Relaxed surfaces of Ag3Cd3In (Ama2)

Miller indices refer to the conventional cell with roughly a = 4.8 Å, b = 5.2 Å, c = 21.2 Å. A slab's termination, or an adsorbate's site, needn't be the most stable one. Unless it was free, the lattice is the bulk crystal's, which may come from another functional.

A (001) slab (6 Ag, 6 Cd and 2 In atoms), relaxed in PBEsol with the first 6 atoms held:
14
Lattice="4.8732 0 0 0 5.0801 0 0 0 23.3527" pbc="T T F"
Cd 1.218 0.917 10.251
Cd 3.655 4.163 10.251
Ag 3.655 1.653 11.722
Ag 1.218 3.427 11.722
Cd 1.218 0.927 13.206
Cd 3.655 4.153 13.206
In 1.218 0.915 7.189
In 3.655 4.165 7.189
Ag 3.655 1.708 8.752
Ag 1.218 3.372 8.752
Ag 3.655 1.712 14.762
Ag 1.218 3.368 14.762
Cd 1.218 0.831 16.142
Cd 3.655 4.249 16.142

A (001) slab (12 Ag, 12 Cd and 4 In atoms), relaxed in PBEsol with the first 12 atoms held:
28
Lattice="4.8732 0 0 0 10.1601 0 0 0 25.0846" pbc="T T F"
Ag 1.218 0.883 10.495
Ag 3.655 4.197 10.495
Ag 1.218 5.963 10.495
Ag 3.655 9.277 10.495
Cd 3.655 1.623 11.983
Cd 1.218 3.457 11.983
Cd 3.655 6.703 11.983
Cd 1.218 8.537 11.983
Ag 1.218 0.887 13.454
Ag 3.655 4.193 13.454
Ag 1.218 5.967 13.454
Ag 3.655 9.273 13.454
Cd 1.218 0.841 7.486
Cd 3.655 9.36 7.491
In 1.218 3.731 8.671
In 3.655 6.437 8.693
In 3.655 1.805 8.946
In 1.218 8.378 8.941
Cd 3.655 6.724 14.877
Cd 1.218 8.491 14.891
Cd 3.655 1.678 15.115
Cd 1.218 3.409 15.106
Ag 1.218 0.753 16.297
Ag 3.655 4.319 16.318
Ag 1.218 5.903 16.449
Ag 3.655 9.332 16.418
Cd 3.655 6.787 17.801
Cd 1.218 8.464 17.825

A (010) slab (30 Ag, 30 Cd and 10 In atoms), relaxed in PBEsol:
70
Lattice="4.8732 0 0 0 21.3692 0 0 0 25.3334" pbc="T T F"
Cd 1.218 3.327 7.259
Cd 1.218 6.273 7.349
In 1.218 12.258 7.26
Cd 1.218 9.212 7.356
Ag 1.218 15.47 7.447
Ag 1.218 0.005 7.468
In 3.655 1.587 7.507
Cd 3.655 13.985 7.523
Ag 1.218 18.421 7.463
Cd 3.655 16.933 7.747
Cd 3.655 19.883 7.743
Ag 3.655 4.79 7.869
Ag 3.655 7.75 7.914
Ag 3.655 10.694 7.863
Ag 1.218 4.747 9.832
In 1.218 1.57 9.889
Ag 1.218 7.752 9.867
Ag 1.218 10.763 9.858
Cd 1.218 13.972 9.877
Cd 1.218 16.923 9.927
Cd 1.218 19.885 9.93
Cd 3.655 3.264 10.306
In 3.655 12.314 10.267
Ag 3.655 0.036 10.412
Cd 3.655 6.241 10.407
Cd 3.655 9.236 10.42
Ag 3.655 15.425 10.452
Ag 3.655 18.409 10.482
Ag 1.218 0.058 12.399
Cd 1.218 3.284 12.394
Cd 1.218 6.234 12.366
Cd 1.218 9.229 12.378
Ag 1.218 15.411 12.395
Ag 1.218 18.419 12.388
In 1.218 12.272 12.455
In 3.655 1.587 12.879
Ag 3.655 4.727 12.938
Ag 3.655 7.734 12.945
Ag 3.655 10.743 12.934
Cd 3.655 13.969 12.939
Cd 3.655 16.919 12.967
Cd 3.655 19.914 12.955
Ag 1.218 4.74 14.881
Ag 1.218 7.725 14.851
Ag 1.218 10.721 14.921
Cd 1.218 16.926 14.926
Cd 1.218 19.921 14.914
Cd 1.218 13.949 15.028
In 1.218 1.629 15.066
Cd 3.655 6.238 15.407
Cd 3.655 9.2 15.403
In 3.655 12.255 15.444
Ag 3.655 0.078 15.476
Cd 3.655 3.288 15.456
Ag 3.655 15.431 15.501
Ag 3.655 18.436 15.466
Ag 1.218 18.435 17.419
Ag 1.218 0.009 17.471
Ag 1.218 15.475 17.465
Cd 1.218 6.249 17.586
Cd 1.218 9.198 17.59
Cd 1.218 3.3 17.81
In 1.218 12.272 17.827
Ag 3.655 4.785 17.887
Ag 3.655 7.736 17.871
Ag 3.655 10.689 17.865
Cd 3.655 16.958 17.984
Cd 3.655 19.896 17.978
In 3.655 1.573 18.074
Cd 3.655 14.011 18.074

A (100) slab (18 Ag, 18 Cd and 6 In atoms), relaxed in PBEsol:
42
Lattice="5.0801 0 0 2.54 10.6846 0 0 0 26.5829" pbc="T T F"
In 6.009 9.084 6.905
Cd 3.446 7.391 6.961
Cd 3.442 1.466 7.155
Cd 3.451 4.429 7.153
Ag 3.422 10.663 7.233
Ag 0.899 2.942 7.31
Ag 5.968 5.915 7.253
In 4.162 9.071 9.53
Ag 4.189 5.949 9.639
Cd 6.716 7.437 9.572
Ag 6.724 10.609 9.631
Cd 1.615 1.45 9.677
Ag 4.176 2.941 9.684
Cd 1.609 4.454 9.68
Cd 3.462 7.404 12.048
Cd 3.471 1.451 12.084
Ag 0.897 2.944 12.097
Cd 3.479 4.449 12.084
Ag 5.973 5.963 12.079
In 6.036 9.094 12.069
Ag 3.431 10.62 12.06
Cd 1.609 1.453 14.499
Ag 4.183 2.943 14.486
Cd 1.6 4.449 14.499
Ag 4.185 5.963 14.503
Cd 6.697 7.408 14.535
In 4.126 9.101 14.513
Ag 6.73 10.621 14.524
Cd 3.465 1.45 16.908
Ag 0.904 2.942 16.899
Cd 3.468 4.455 16.902
Ag 5.973 5.95 16.943
Cd 3.441 7.438 17.007
Ag 3.437 10.612 16.952
In 6.002 9.07 17.056
Ag 4.182 2.944 19.272
Ag 4.19 5.916 19.326
Cd 1.641 1.467 19.431
Cd 1.626 4.429 19.431
Ag 6.742 10.664 19.353
Cd 6.711 7.393 19.625
In 4.153 9.087 19.671

A (011) slab (18 Ag, 18 Cd and 6 In atoms), relaxed in PBEsol with the first 18 atoms held:
42
Lattice="4.8732 0 0 0 10.9824 0 0 0 28.9096" pbc="T T F"
Cd 1.218 0.541 11.449
Ag 3.655 2.16 11.825
Cd 1.218 8.651 12.142
Ag 3.655 10.263 12.506
Cd 1.218 5.784 12.825
Ag 3.655 7.372 13.193
Ag 1.218 2.568 13.544
In 3.655 4.249 13.856
Ag 1.218 10.673 14.232
Cd 3.655 1.292 14.608
Ag 1.218 7.782 14.919
Cd 3.655 9.397 15.282
In 1.218 4.695 15.732
Cd 3.655 6.53 15.962
Cd 1.218 1.716 16.391
Ag 3.655 3.335 16.767
Cd 1.218 9.826 17.085
Ag 3.655 0.455 17.448
Cd 1.218 7.515 7.342
Ag 3.655 8.898 7.755
Cd 1.218 4.603 7.858
Ag 3.655 6.097 8.18
In 3.655 3.065 8.543
Ag 1.218 1.524 8.741
Ag 1.218 9.614 9.242
Cd 3.655 0.188 9.522
Ag 1.218 6.605 10.066
Cd 3.655 8.216 10.414
In 1.218 3.52 10.822
Cd 3.655 5.283 10.933
Cd 1.218 6.956 17.899
Ag 3.655 8.523 18.077
Ag 1.218 3.777 18.397
In 3.655 5.411 18.723
Ag 1.218 0.903 19.244
Cd 3.655 2.417 19.696
Ag 1.218 9.025 19.92
Cd 3.655 10.549 20.152
Cd 3.655 7.788 20.921
In 1.218 6.202 21.102
Cd 1.218 3.204 21.182
Ag 3.655 4.723 21.435
